Relaxed structures from a DFT study of atomic F adsorbed on Mo(110) precovered with 7.1 C per nm²

They can include metastable forms and reference structures, such as a clean host or a free molecule. Learned potentials proposed many of the starting structures, and made any amorphous part.

A slab (C8Mo64), relaxed in rev-vdW-DF2 with the first 32 atoms held:
72
Lattice="10.9074 0 0 -3.6358 10.2836 0 0 0 22.5" pbc="T T F"
Mo 0 0 6
Mo 2.727 0 6
Mo 5.454 0 6
Mo 8.181 0 6
Mo -0.909 2.571 6
Mo 1.818 2.571 6
Mo 4.545 2.571 6
Mo 7.272 2.571 6
Mo -1.818 5.142 6
Mo 0.909 5.142 6
Mo 3.636 5.142 6
Mo 6.363 5.142 6
Mo -2.727 7.713 6
Mo 0 7.713 6
Mo 2.727 7.713 6
Mo 5.454 7.713 6
Mo 0.909 1.285 8.226
Mo 3.636 1.285 8.226
Mo 6.363 1.285 8.226
Mo 9.089 1.285 8.226
Mo 0 3.856 8.226
Mo 2.727 3.856 8.226
Mo 5.454 3.856 8.226
Mo 8.181 3.856 8.226
Mo -0.909 6.427 8.226
Mo 1.818 6.427 8.226
Mo 4.545 6.427 8.226
Mo 7.272 6.427 8.226
Mo -1.818 8.998 8.226
Mo 0.909 8.998 8.226
Mo 3.636 8.998 8.226
Mo 6.363 8.998 8.226
Mo 0.029 0.021 10.4
Mo 2.716 0.008 10.422
Mo 5.37 0.041 10.372
Mo 1.777 2.543 10.42
Mo 7.241 2.519 10.444
Mo 4.508 2.604 10.439
Mo -2.715 7.689 10.435
Mo 5.504 7.721 10.443
Mo 0.053 7.757 10.4
Mo 9.965 2.545 10.456
Mo 0.965 5.135 10.52
Mo 3.632 5.123 10.479
Mo -1.788 5.167 10.521
Mo 4.556 10.217 10.521
Mo 6.391 5.124 10.551
Mo 2.78 7.682 10.794
C 2.921 9.51 11.869
Mo 3.658 1.236 12.6
Mo 6.414 1.203 12.599
Mo 0.893 1.267 12.634
Mo -0.339 3.694 12.639
Mo -0.319 6.647 12.577
Mo -1.696 9.042 12.587
Mo 6.571 9.122 12.614
Mo 9.113 1.199 12.659
Mo 7.864 3.632 12.655
Mo 2.442 3.696 12.67
C 6.458 5.074 12.739
Mo 4.945 6.45 12.739
Mo 5.076 3.63 12.771
C 1.033 5.156 12.831
Mo 7.73 6.629 12.853
C -1.73 5.201 12.971
Mo 1.138 8.968 12.999
Mo 4.017 8.87 13.398
Mo 2.41 6.446 13.46
C 3.766 4.952 13.645
C -0.461 10.015 13.795
C 5.955 7.738 13.859
C 2.45 8.257 14.377

A slab (C8Mo64), relaxed in rev-vdW-DF2 with the first 32 atoms held:
72
Lattice="10.9074 0 0 -3.6358 10.2836 0 0 0 22.5" pbc="T T F"
Mo 0 0 6
Mo 2.727 0 6
Mo 5.454 0 6
Mo 8.181 0 6
Mo -0.909 2.571 6
Mo 1.818 2.571 6
Mo 4.545 2.571 6
Mo 7.272 2.571 6
Mo -1.818 5.142 6
Mo 0.909 5.142 6
Mo 3.636 5.142 6
Mo 6.363 5.142 6
Mo -2.727 7.713 6
Mo 0 7.713 6
Mo 2.727 7.713 6
Mo 5.454 7.713 6
Mo 0.909 1.285 8.226
Mo 3.636 1.285 8.226
Mo 6.363 1.285 8.226
Mo 9.089 1.285 8.226
Mo 0 3.856 8.226
Mo 2.727 3.856 8.226
Mo 5.454 3.856 8.226
Mo 8.181 3.856 8.226
Mo -0.909 6.427 8.226
Mo 1.818 6.427 8.226
Mo 4.545 6.427 8.226
Mo 7.272 6.427 8.226
Mo -1.818 8.998 8.226
Mo 0.909 8.998 8.226
Mo 3.636 8.998 8.226
Mo 6.363 8.998 8.226
Mo 5.381 0.04 10.327
Mo 0.022 0.031 10.394
Mo 1.789 2.549 10.432
Mo 7.253 2.521 10.442
Mo 9.98 2.559 10.442
Mo 0.041 7.739 10.387
Mo 5.509 7.724 10.411
Mo -0.92 10.274 10.431
Mo 4.51 2.57 10.453
Mo 3.628 5.118 10.497
Mo 6.388 5.129 10.545
Mo -1.805 5.165 10.53
Mo -2.7 7.704 10.48
Mo 4.549 10.253 10.547
Mo 0.977 5.141 10.566
Mo 2.781 7.706 10.636
C 2.971 9.488 11.84
Mo 0.962 1.239 12.615
Mo 3.621 1.176 12.592
Mo -0.447 6.623 12.594
Mo -1.736 9.055 12.591
Mo 6.566 9.103 12.598
Mo 6.338 1.184 12.687
Mo 5.002 3.615 12.743
Mo 7.771 3.621 12.666
Mo -0.446 3.682 12.671
Mo 2.319 3.658 12.73
C 6.384 5.072 12.746
Mo 4.932 6.493 12.688
Mo 1.07 8.986 12.727
Mo 9.135 1.219 12.752
C 0.931 5.135 12.877
Mo 7.68 6.613 12.881
C -1.813 5.174 13.036
Mo 2.342 6.524 13.146
C 3.679 4.998 13.415
Mo 3.915 9.015 13.594
C 5.792 7.83 13.86
C 7.731 0.648 14.079
C 2.218 8.217 14.232

A slab (C8Mo64), relaxed in rev-vdW-DF2 with the first 32 atoms held:
72
Lattice="10.9074 0 0 -3.6358 10.2836 0 0 0 22.5" pbc="T T F"
Mo 0 0 6
Mo 2.727 0 6
Mo 5.454 0 6
Mo 8.181 0 6
Mo -0.909 2.571 6
Mo 1.818 2.571 6
Mo 4.545 2.571 6
Mo 7.272 2.571 6
Mo -1.818 5.142 6
Mo 0.909 5.142 6
Mo 3.636 5.142 6
Mo 6.363 5.142 6
Mo -2.727 7.713 6
Mo 0 7.713 6
Mo 2.727 7.713 6
Mo 5.454 7.713 6
Mo 0.909 1.285 8.226
Mo 3.636 1.285 8.226
Mo 6.363 1.285 8.226
Mo 9.089 1.285 8.226
Mo 0 3.856 8.226
Mo 2.727 3.856 8.226
Mo 5.454 3.856 8.226
Mo 8.181 3.856 8.226
Mo -0.909 6.427 8.226
Mo 1.818 6.427 8.226
Mo 4.545 6.427 8.226
Mo 7.272 6.427 8.226
Mo -1.818 8.998 8.226
Mo 0.909 8.998 8.226
Mo 3.636 8.998 8.226
Mo 6.363 8.998 8.226
Mo -0.871 2.517 10.425
Mo 1.855 2.59 10.408
Mo 6.339 5.14 10.425
Mo 9.068 5.109 10.411
Mo 5.425 7.698 10.357
Mo 2.711 7.754 10.449
Mo 7.273 10.256 10.387
Mo 2.743 0.018 10.494
Mo 5.463 0.02 10.529
Mo 8.194 0.004 10.469
Mo 4.548 2.583 10.454
Mo 7.273 2.592 10.491
Mo 0.882 5.139 10.53
Mo 3.616 5.177 10.521
Mo -0.008 7.745 10.493
Mo 8.186 7.672 10.506
Mo -0.9 6.32 12.642
Mo 6.339 8.772 12.631
Mo -1.968 9.142 12.632
Mo 3.575 9.127 12.584
Mo 3.918 1.284 12.659
Mo 1.022 1.374 12.71
Mo -0.544 3.523 12.723
Mo 2.339 3.758 12.738
Mo 5.311 3.93 12.656
Mo 2.141 6.605 12.652
Mo 5.078 6.623 12.731
Mo 9.291 1.004 12.777
Mo 6.788 1.74 12.809
Mo 7.902 4.48 12.778
C 3.656 5.237 12.829
C 0.765 5.1 12.858
Mo 0.627 8.753 12.9
C 5.587 0.055 12.955
C 8.555 2.721 13.542
C -3.602 10.193 13.634
C 6.467 5.533 13.722
C 2.536 2.082 13.823
C -1.001 7.887 13.928
Mo 7.791 7.053 13.968

A slab (C8FMo64), relaxed in rev-vdW-DF2 with the first 32 atoms held:
73
Lattice="10.9074 0 0 -3.6358 10.2836 0 0 0 22.5" pbc="T T F"
Mo 0 0 6
Mo 2.727 0 6
Mo 5.454 0 6
Mo 8.181 0 6
Mo -0.909 2.571 6
Mo 1.818 2.571 6
Mo 4.545 2.571 6
Mo 7.272 2.571 6
Mo -1.818 5.142 6
Mo 0.909 5.142 6
Mo 3.636 5.142 6
Mo 6.363 5.142 6
Mo -2.727 7.713 6
Mo 0 7.713 6
Mo 2.727 7.713 6
Mo 5.454 7.713 6
Mo 0.909 1.285 8.226
Mo 3.636 1.285 8.226
Mo 6.363 1.285 8.226
Mo 9.089 1.285 8.226
Mo 0 3.856 8.226
Mo 2.727 3.856 8.226
Mo 5.454 3.856 8.226
Mo 8.181 3.856 8.226
Mo -0.909 6.427 8.226
Mo 1.818 6.427 8.226
Mo 4.545 6.427 8.226
Mo 7.272 6.427 8.226
Mo -1.818 8.998 8.226
Mo 0.909 8.998 8.226
Mo 3.636 8.998 8.226
Mo 6.363 8.998 8.226
Mo 8.189 0.021 10.383
Mo -0.89 2.516 10.404
Mo 1.823 2.558 10.449
Mo 9.074 5.118 10.419
Mo 6.345 5.165 10.44
Mo 7.271 10.254 10.364
Mo 2.753 0.011 10.456
Mo 5.471 0.025 10.543
Mo 4.532 2.581 10.46
Mo 7.26 2.608 10.51
Mo 0.868 5.099 10.517
Mo 3.614 5.176 10.524
Mo 0.024 7.718 10.51
Mo 2.71 7.75 10.466
Mo 5.435 7.73 10.478
Mo 8.176 7.669 10.469
Mo -1.943 9.053 12.518
Mo 9.191 1.057 12.628
Mo 3.848 1.273 12.628
Mo 5.345 3.987 12.638
Mo 0.892 1.204 12.66
Mo -0.543 3.497 12.725
Mo 2.339 3.68 12.738
C 3.691 5.185 12.676
Mo -0.843 6.283 12.663
Mo 2.17 6.547 12.741
Mo 6.448 8.904 12.668
Mo 3.573 9.22 12.651
Mo 6.735 1.806 12.835
Mo 7.939 4.546 12.81
C 5.548 0.116 12.901
C 0.784 5.02 12.916
Mo 0.613 8.766 12.894
Mo 5.005 6.719 12.954
C 8.54 2.748 13.533
C 6.473 5.588 13.721
C 2.33 1.958 13.777
C 3.329 7.708 13.847
C -0.987 7.874 13.894
Mo 7.784 7.121 14.132
F 7.756 7.397 15.967

A slab (C8FMo64), relaxed in rev-vdW-DF2 with the first 32 atoms held:
73
Lattice="10.9074 0 0 -3.6358 10.2836 0 0 0 22.5" pbc="T T F"
Mo 0 0 6
Mo 2.727 0 6
Mo 5.454 0 6
Mo 8.181 0 6
Mo -0.909 2.571 6
Mo 1.818 2.571 6
Mo 4.545 2.571 6
Mo 7.272 2.571 6
Mo -1.818 5.142 6
Mo 0.909 5.142 6
Mo 3.636 5.142 6
Mo 6.363 5.142 6
Mo -2.727 7.713 6
Mo 0 7.713 6
Mo 2.727 7.713 6
Mo 5.454 7.713 6
Mo 0.909 1.285 8.226
Mo 3.636 1.285 8.226
Mo 6.363 1.285 8.226
Mo 9.089 1.285 8.226
Mo 0 3.856 8.226
Mo 2.727 3.856 8.226
Mo 5.454 3.856 8.226
Mo 8.181 3.856 8.226
Mo -0.909 6.427 8.226
Mo 1.818 6.427 8.226
Mo 4.545 6.427 8.226
Mo 7.272 6.427 8.226
Mo -1.818 8.998 8.226
Mo 0.909 8.998 8.226
Mo 3.636 8.998 8.226
Mo 6.363 8.998 8.226
Mo -0.871 2.519 10.419
Mo 1.856 2.588 10.411
Mo 4.548 2.583 10.445
Mo 6.338 5.139 10.424
Mo 9.066 5.117 10.416
Mo 5.43 7.699 10.367
Mo 2.708 7.752 10.448
Mo 7.273 10.259 10.389
Mo 2.739 0.017 10.503
Mo 5.466 0.019 10.527
Mo 8.193 0.001 10.465
Mo 7.275 2.592 10.489
Mo 0.884 5.138 10.532
Mo 3.616 5.177 10.52
Mo -0.011 7.744 10.493
Mo 8.186 7.676 10.497
Mo 5.307 3.915 12.644
Mo 2.139 6.606 12.649
Mo 3.573 9.123 12.585
Mo 3.934 1.298 12.658
Mo 1.033 1.363 12.707
Mo -0.541 3.508 12.726
Mo 2.339 3.752 12.738
Mo -0.895 6.301 12.651
Mo 5.083 6.61 12.748
Mo 6.312 8.763 12.653
Mo -2.028 9.098 12.65
Mo 9.29 1.001 12.765
Mo 6.793 1.734 12.808
Mo 7.905 4.489 12.781
C 3.651 5.233 12.813
C 5.591 0.056 12.95
C 0.766 5.09 12.854
Mo 0.625 8.76 12.869
C 8.555 2.726 13.535
C 7.28 10.21 13.624
C 6.457 5.512 13.729
C 2.539 2.062 13.82
C -0.993 7.876 13.874
Mo 7.731 7.015 14.12
F 7.741 7.272 15.96

A slab (C8FMo64), relaxed in rev-vdW-DF2 with the first 32 atoms held:
73
Lattice="10.9074 0 0 -3.6358 10.2836 0 0 0 22.5" pbc="T T F"
Mo 0 0 6
Mo 2.727 0 6
Mo 5.454 0 6
Mo 8.181 0 6
Mo -0.909 2.571 6
Mo 1.818 2.571 6
Mo 4.545 2.571 6
Mo 7.272 2.571 6
Mo -1.818 5.142 6
Mo 0.909 5.142 6
Mo 3.636 5.142 6
Mo 6.363 5.142 6
Mo -2.727 7.713 6
Mo 0 7.713 6
Mo 2.727 7.713 6
Mo 5.454 7.713 6
Mo 0.909 1.285 8.226
Mo 3.636 1.285 8.226
Mo 6.363 1.285 8.226
Mo 9.089 1.285 8.226
Mo 0 3.856 8.226
Mo 2.727 3.856 8.226
Mo 5.454 3.856 8.226
Mo 8.181 3.856 8.226
Mo -0.909 6.427 8.226
Mo 1.818 6.427 8.226
Mo 4.545 6.427 8.226
Mo 7.272 6.427 8.226
Mo -1.818 8.998 8.226
Mo 0.909 8.998 8.226
Mo 3.636 8.998 8.226
Mo 6.363 8.998 8.226
Mo -0.907 2.585 10.445
Mo 7.302 2.581 10.428
Mo 3.633 5.105 10.442
Mo 0.897 5.161 10.403
Mo -0.044 7.691 10.421
Mo 2.73 7.718 10.412
Mo 5.44 7.708 10.447
Mo 8.152 7.748 10.408
Mo 1.833 10.27 10.411
Mo 0.022 0.027 10.502
Mo 8.193 0.006 10.546
Mo 4.574 2.543 10.481
Mo 1.814 2.582 10.484
Mo 6.349 5.132 10.537
Mo -1.825 5.181 10.501
Mo -0.891 10.28 10.485
Mo 1.804 6.541 12.542
Mo -0.113 4.003 12.602
Mo 4.616 6.343 12.648
Mo 6.565 1.297 12.695
Mo 9.453 1.343 12.681
Mo 7.897 3.768 12.696
Mo 7.667 6.612 12.652
Mo 0.6 8.635 12.739
Mo 6.166 8.83 12.713
Mo 3.331 8.905 12.742
Mo -1.917 9.028 12.661
Mo 3.899 0.965 12.775
Mo 1.398 1.677 12.804
Mo 5.039 3.467 12.814
Mo 2.546 4.165 12.801
C -1.689 5.323 12.805
C 6.283 5.101 12.866
C 0.186 0.099 12.987
C 1.811 10.067 13.502
C 3.226 2.569 13.733
C 7.985 2.064 13.803
C 0.967 5.22 13.841
C 4.786 7.997 13.796
Mo -0.596 6.539 13.983
F -0.87 6.873 15.785

A slab (C8Mo64), relaxed in rev-vdW-DF2 with the first 32 atoms held:
72
Lattice="10.9074 0 0 -3.6358 10.2836 0 0 0 22.5" pbc="T T F"
Mo 0 0 6
Mo 2.727 0 6
Mo 5.454 0 6
Mo 8.181 0 6
Mo -0.909 2.571 6
Mo 1.818 2.571 6
Mo 4.545 2.571 6
Mo 7.272 2.571 6
Mo -1.818 5.142 6
Mo 0.909 5.142 6
Mo 3.636 5.142 6
Mo 6.363 5.142 6
Mo -2.727 7.713 6
Mo 0 7.713 6
Mo 2.727 7.713 6
Mo 5.454 7.713 6
Mo 0.909 1.285 8.226
Mo 3.636 1.285 8.226
Mo 6.363 1.285 8.226
Mo 9.089 1.285 8.226
Mo 0 3.856 8.226
Mo 2.727 3.856 8.226
Mo 5.454 3.856 8.226
Mo 8.181 3.856 8.226
Mo -0.909 6.427 8.226
Mo 1.818 6.427 8.226
Mo 4.545 6.427 8.226
Mo 7.272 6.427 8.226
Mo -1.818 8.998 8.226
Mo 0.909 8.998 8.226
Mo 3.636 8.998 8.226
Mo 6.363 8.998 8.226
Mo -0.872 2.516 10.424
Mo 1.855 2.589 10.408
Mo 6.339 5.14 10.425
Mo 9.067 5.108 10.411
Mo 5.425 7.697 10.357
Mo 2.711 7.753 10.448
Mo 7.272 10.255 10.388
Mo 2.743 0.017 10.494
Mo 5.463 0.018 10.529
Mo 8.193 0.003 10.468
Mo 4.549 2.582 10.454
Mo 7.272 2.591 10.491
Mo 0.881 5.138 10.531
Mo 3.615 5.175 10.521
Mo -0.008 7.744 10.494
Mo 8.186 7.673 10.505
Mo -0.904 6.316 12.643
Mo 2.135 6.603 12.65
Mo 6.338 8.765 12.632
Mo -1.97 9.14 12.632
Mo 3.572 9.124 12.583
Mo 3.916 1.282 12.66
Mo 1.021 1.372 12.709
Mo -0.548 3.52 12.722
Mo 2.333 3.756 12.741
Mo 5.306 3.926 12.656
Mo 5.075 6.618 12.732
Mo 9.29 0.999 12.775
Mo 6.785 1.736 12.807
Mo 7.897 4.478 12.78
C 3.651 5.234 12.822
C 0.76 5.097 12.86
Mo 0.623 8.749 12.902
C 5.584 0.051 12.956
C 8.55 2.717 13.54
C 7.303 10.19 13.631
C 6.463 5.53 13.728
C 2.536 2.081 13.825
C -1.006 7.884 13.928
Mo 7.787 7.051 13.971
